Relaxed structures: Fm-3m CeO2(110) on F-43m CdTe(110)

3 cells of CeO2(110) on 2 of CdTe(110), with [1-1-2] along [001]; the film is strained by −1.7% and −1.7% in the plane and +1.8% along its normal. The learned potential PET-MAD placed the film on the substrate, for up to three pairs of terminations. DFT then relaxed up to 6 Å on each side of the interface, with the rest of the substrate held and the rest of the film rigid, and the same atoms of each slab alone.

The interface (20 Cd, 30 Ce, 60 O and 20 Te atoms), relaxed in r2SCAN+rVV10:
130
Lattice="0 6.5269 0 -9.2304 0 0 0 0 56" pbc="T T F"
Te -4.618 5.041 7.455
Te -0.002 5.041 7.455
Cd -6.927 3.733 8.261
Cd -2.311 3.733 8.261
Cd -4.616 6.459 9.875
Cd -0.001 6.459 9.875
Te -6.926 1.579 10.003
Te -2.31 1.579 10.003
Cd -6.923 3.264 12.265
Cd -2.308 3.264 12.265
Te -4.615 4.895 12.265
Te 0 4.895 12.265
Cd -4.615 0 14.573
Cd 0 0 14.573
Te -6.923 1.632 14.573
Te -2.308 1.632 14.573
Cd -6.923 3.264 16.88
Cd -2.308 3.264 16.88
Te -4.615 4.895 16.88
Te 0 4.895 16.88
Cd -4.615 0 19.188
Cd 0 0 19.188
Te -6.923 1.632 19.188
Te -2.308 1.632 19.188
Cd -6.923 3.264 21.496
Cd -2.308 3.264 21.496
Te -4.615 4.895 21.496
Te 0 4.895 21.496
Cd -4.615 0 23.803
Cd 0 0 23.803
Te -6.923 1.632 23.803
Te -2.308 1.632 23.803
Cd -7.064 3.454 25.993
Te -4.531 4.745 26.015
Cd -2.045 3.237 26.067
Te -0.033 5.12 26.32
Cd -4.583 0.462 27.606
Te -7.057 1.536 28.073
Te -2.365 1.847 28.465
Cd -0.212 0.12 29.005
O -1.051 5.487 30.709
O -8.835 1.215 31.032
Ce -0.383 3.397 31.143
O -5.706 5.63 31.052
O -4.245 1.216 31.159
Ce -6.493 1.267 31.199
O -7.37 3.369 31.187
Ce -3.493 5.607 31.173
O -2.657 3.552 31.27
O -2.614 0.093 32.94
Ce -6.541 4.512 32.944
O -7.284 0.174 33.014
Ce -0.346 0.167 32.965
O -5.748 2.342 33.05
Ce -3.442 2.346 32.973
O -1.095 2.313 33.01
O -8.915 4.538 32.981
O -4.259 4.563 33.036
O -4.187 1.238 34.948
O -7.311 3.44 34.946
O -8.829 1.238 34.956
Ce -6.522 1.249 34.984
O -2.678 3.423 34.952
Ce -0.369 3.43 34.975
O -5.768 5.606 34.98
Ce -3.448 5.598 34.975
O -1.136 5.614 34.97
O -7.288 0.17 36.911
O -2.681 0.157 36.911
Ce -0.369 0.163 36.911
O -5.758 2.333 36.911
Ce -3.446 2.339 36.911
O -1.134 2.345 36.911
O -8.834 4.508 36.911
Ce -6.523 4.515 36.911
O -4.211 4.521 36.911
O -8.834 1.245 38.862
Ce -6.523 1.251 38.862
O -4.211 1.258 38.863
O -7.288 3.433 38.863
O -2.681 3.421 38.862
Ce -0.369 3.427 38.862
O -5.758 5.596 38.862
Ce -3.446 5.602 38.862
O -1.134 5.609 38.863
O -7.288 0.17 40.815
O -2.681 0.157 40.814
Ce -0.369 0.163 40.814
O -5.758 2.333 40.814
Ce -3.446 2.339 40.814
O -1.134 2.345 40.815
O -8.834 4.508 40.814
Ce -6.523 4.515 40.814
O -4.211 4.521 40.815
O -8.834 1.245 42.766
Ce -6.523 1.251 42.766
O -4.211 1.258 42.766
O -7.288 3.433 42.766
O -2.681 3.421 42.766
Ce -0.369 3.427 42.766
O -5.758 5.596 42.766
Ce -3.446 5.602 42.766
O -1.134 5.609 42.766
O -7.289 0.169 44.71
O -2.679 0.158 44.708
Ce -0.368 0.165 44.668
O -5.756 2.334 44.708
Ce -3.445 2.34 44.668
O -1.135 2.345 44.71
O -8.832 4.51 44.708
Ce -6.522 4.516 44.668
O -4.212 4.521 44.71
O -8.837 1.24 46.654
O -4.205 1.262 46.657
O -7.282 3.437 46.657
O -2.683 3.415 46.654
O -5.76 5.591 46.654
O -1.128 5.613 46.657
Ce -6.522 1.251 46.751
Ce -0.368 3.427 46.751
Ce -3.445 5.603 46.751
Ce -0.369 0.166 48.449
Ce -3.446 2.341 48.449
Ce -6.523 4.517 48.449
O -7.324 0.125 48.568
O -2.647 0.204 48.573
O -1.171 2.301 48.568
O -5.724 2.379 48.573
O -4.248 4.476 48.568
O -8.8 4.555 48.573

The strained slab of Fm-3m CeO2(110) alone (30 Ce and 60 O atoms), relaxed in r2SCAN+rVV10:
90
Lattice="0 6.5269 0 -9.2304 0 0 0 0 30.72" pbc="T T F"
O -4.252 1.196 6.607
O -8.805 1.281 6.608
O -7.329 3.371 6.607
O -2.651 3.456 6.608
O -1.175 5.547 6.607
O -5.728 5.632 6.608
Ce -6.528 1.238 6.736
Ce -0.374 3.414 6.736
Ce -3.451 5.59 6.736
O -2.689 0.141 8.53
O -7.289 0.162 8.53
Ce -0.374 0.151 8.455
O -5.766 2.317 8.53
Ce -3.451 2.327 8.455
O -1.136 2.337 8.53
O -8.843 4.493 8.53
Ce -6.528 4.503 8.455
O -4.212 4.513 8.53
O -8.839 1.234 10.479
Ce -6.528 1.239 10.507
O -4.217 1.244 10.478
O -7.294 3.42 10.478
O -2.685 3.41 10.479
Ce -0.374 3.415 10.507
O -5.762 5.586 10.479
Ce -3.451 5.591 10.507
O -1.14 5.595 10.478
O -2.686 0.145 12.431
O -7.293 0.158 12.432
Ce -0.374 0.152 12.431
O -5.763 2.321 12.431
Ce -3.451 2.327 12.431
O -1.139 2.334 12.432
O -8.84 4.497 12.431
Ce -6.528 4.503 12.431
O -4.216 4.509 12.432
O -8.84 1.233 14.383
Ce -6.528 1.24 14.383
O -4.216 1.246 14.383
O -7.293 3.422 14.383
O -2.686 3.409 14.383
Ce -0.374 3.415 14.383
O -5.763 5.585 14.383
Ce -3.451 5.591 14.383
O -1.139 5.597 14.383
O -2.686 0.145 16.334
O -7.293 0.158 16.335
Ce -0.374 0.152 16.334
O -5.763 2.321 16.334
Ce -3.451 2.327 16.334
O -1.139 2.334 16.335
O -8.84 4.497 16.334
Ce -6.528 4.503 16.334
O -4.216 4.509 16.335
O -8.84 1.233 18.286
Ce -6.528 1.24 18.286
O -4.216 1.246 18.287
O -7.293 3.422 18.287
O -2.686 3.409 18.286
Ce -0.374 3.415 18.286
O -5.763 5.585 18.286
Ce -3.451 5.591 18.286
O -1.139 5.597 18.287
O -2.684 0.146 20.228
O -7.294 0.158 20.23
Ce -0.374 0.153 20.189
O -5.761 2.322 20.228
Ce -3.451 2.329 20.189
O -1.14 2.333 20.23
O -8.838 4.498 20.228
Ce -6.527 4.504 20.189
O -4.217 4.509 20.23
O -8.842 1.228 22.174
O -4.21 1.25 22.177
O -7.287 3.426 22.177
O -2.688 3.404 22.174
O -5.765 5.579 22.174
O -1.134 5.601 22.177
Ce -6.527 1.24 22.271
Ce -0.373 3.415 22.271
Ce -3.45 5.591 22.271
Ce -0.374 0.154 23.97
Ce -3.451 2.329 23.97
Ce -6.528 4.505 23.97
O -7.33 0.113 24.088
O -2.652 0.192 24.093
O -1.176 2.289 24.088
O -5.729 2.368 24.093
O -8.806 4.543 24.093
O -4.253 4.465 24.088
